Relaxed surfaces of ScMg4Al3B16 (P6/mmm)

Miller indices refer to the conventional cell with roughly a = 3.0 Å, c = 27.2 Å. A slab's termination, or an adsorbate's site, needn't be the most stable one. Unless it was free, the lattice is the bulk crystal's, which may come from another functional.

A (0001) slab (6 Al, 32 B, 8 Mg and 2 Sc atoms), relaxed in r2SCAN with the first 34 atoms held:
48
Lattice="3.0505 0 0 0 5.2836 0 0 0 42.1034" pbc="T T F"
B 1.525 0.881 12.381
B 0 1.761 12.381
B 0 3.522 12.381
B 1.525 4.403 12.381
Mg 0 0 14.172
Mg 1.525 2.642 14.172
B 1.525 0.881 15.954
B 0 1.761 15.954
B 0 3.522 15.954
B 1.525 4.403 15.954
Al 0 0 17.533
Al 1.525 2.642 17.533
B 1.525 0.881 19.096
B 0 1.761 19.096
B 0 3.522 19.096
B 1.525 4.403 19.096
Mg 0 0 20.927
Mg 1.525 2.642 20.927
B 1.525 0.881 22.66
B 0 1.761 22.66
B 0 3.522 22.66
B 1.525 4.403 22.66
Sc 0 0 24.413
Sc 1.525 2.642 24.413
B 1.525 0.881 26.166
B 0 1.761 26.166
B 0 3.522 26.166
B 1.525 4.403 26.166
Mg 0 0 27.899
Mg 1.525 2.642 27.899
B 1.525 0.881 29.73
B 0 1.761 29.73
B 0 3.522 29.73
B 1.525 4.403 29.73
Mg 0 0 7.579
B 1.525 0.901 9.251
B 0 1.771 9.254
B 0 3.513 9.254
B 1.525 4.382 9.251
Al 0 0 10.806
Al 1.525 2.642 10.77
Al 0 0 31.334
Al 1.525 2.642 31.299
B 1.525 0.872 32.856
B 0 1.739 32.861
B 0 3.544 32.861
B 1.525 4.412 32.856
Mg 1.525 2.642 34.527

A (0001) slab (3 Al, 16 B, 4 Mg and 1 Sc atoms), relaxed in r2SCAN with the first 15 atoms held:
24
Lattice="3.0505 0 0 -1.5252 2.6418 0 0 0 40.2723" pbc="T T F"
Mg 0 0 12.374
B 1.525 0.881 14.165
B 0 1.761 14.165
Al 0 0 15.735
B 1.525 0.881 17.305
B 0 1.761 17.305
Mg 0 0 19.096
B 1.525 0.881 20.877
B 0 1.761 20.877
Al 0 0 22.457
B 1.525 0.881 24.02
B 0 1.761 24.02
Mg 0 0 25.851
B 1.525 0.881 27.584
B 0 1.761 27.584
B 1.525 0.881 7.512
B 0 1.761 7.512
Al 0 0 8.983
B 1.525 0.881 10.604
B 0 1.761 10.604
Sc 0 0 29.357
B 1.525 0.881 31.083
B 0 1.761 31.083
Mg 0 0 32.78

A (10-18) slab (15 Al, 80 B, 20 Mg and 5 Sc atoms), relaxed in r2SCAN:
120
Lattice="3.0505 0 0 0 34.4484 0 0 0 24.2054" pbc="T T F"
B 0 21.149 7.594
Sc 1.525 23.026 7.622
B 1.525 25.544 7.635
B 1.525 8.044 7.719
B 1.525 16.496 7.695
B 1.525 33.973 7.689
B 0 4.14 7.816
B 0 12.633 7.83
B 0 30.068 7.81
Mg 0 1.605 7.907
Al 1.525 5.739 7.861
Mg 0 10.121 7.94
Al 1.525 14.214 7.853
Mg 0 18.666 7.91
Mg 0 27.537 7.884
Al 1.525 31.667 7.85
B 0 25.063 7.958
B 0 7.653 8.106
B 0 16.15 8.066
B 1.525 20.581 8.119
B 0 33.579 8.077
B 1.525 3.511 8.337
B 1.525 29.445 8.336
B 1.525 12.011 8.36
B 0 23.895 9.499
B 0 6.558 9.631
B 0 15.077 9.622
B 1.525 19.493 9.645
B 0 32.488 9.613
B 1.525 2.427 9.762
B 1.525 10.951 9.795
B 1.525 28.338 9.75
Sc 0 21.452 9.947
Mg 1.525 25.873 10.012
Al 0 30.105 10.048
Mg 1.525 0.006 10.069
Al 0 4.19 10.063
Mg 1.525 8.533 10.101
Al 0 12.725 10.084
Mg 1.525 17.089 10.087
B 1.525 23.429 10.198
B 1.525 6.065 10.271
B 1.525 14.597 10.267
B 0 18.971 10.349
B 1.525 31.998 10.253
B 0 1.89 10.442
B 0 27.796 10.427
B 0 10.418 10.476
B 1.525 30.878 11.628
B 1.525 4.953 11.652
B 1.525 13.507 11.671
B 1.525 22.339 11.67
B 0 0.836 11.843
B 0 17.905 11.817
B 0 26.727 11.819
B 0 9.359 11.869
Mg 0 24.239 12.031
Al 1.525 2.637 12.103
Mg 0 6.899 12.115
Al 1.525 11.184 12.129
Sc 1.525 19.861 12.103
Al 1.525 28.539 12.077
Mg 0 32.823 12.09
Mg 0 15.484 12.174
B 0 30.364 12.337
B 0 4.439 12.362
B 0 12.996 12.386
B 0 21.818 12.388
B 1.525 17.384 12.536
B 1.525 26.216 12.534
B 1.525 0.321 12.553
B 1.525 8.845 12.578
B 0 29.304 13.729
B 0 3.384 13.763
B 0 11.927 13.778
B 0 20.752 13.856
B 1.525 25.126 13.938
B 1.525 33.658 13.934
B 1.525 7.725 13.953
B 1.525 16.294 14.008
Al 0 1.085 14.143
Mg 1.525 5.268 14.137
Mg 1.525 22.634 14.118
Al 0 26.997 14.121
Mg 1.525 31.19 14.104
Al 0 9.618 14.157
Mg 1.525 13.85 14.194
Sc 0 18.271 14.258
B 1.525 2.848 14.443
B 1.525 28.772 14.411
B 1.525 11.384 14.455
B 0 7.235 14.592
B 1.525 20.23 14.56
B 0 24.646 14.583
B 0 33.164 14.574
B 0 15.828 14.707
B 1.525 27.712 15.845
B 1.525 1.764 15.869
B 1.525 10.277 15.87
B 0 6.144 16.128
B 1.525 19.142 16.087
B 0 23.573 16.139
B 0 32.07 16.1
B 0 14.66 16.247
Mg 0 3.67 16.299
Mg 0 12.186 16.322
Mg 0 21.057 16.295
Mg 0 29.602 16.265
Al 1.525 33.983 16.344
B 0 1.134 16.389
Al 1.525 8.056 16.355
B 0 9.655 16.396
Al 1.525 25.509 16.352
B 0 27.09 16.376
B 1.525 5.749 16.517
B 1.525 23.226 16.51
B 1.525 31.679 16.487
B 1.525 14.179 16.57
Sc 1.525 16.697 16.583
B 0 18.574 16.611
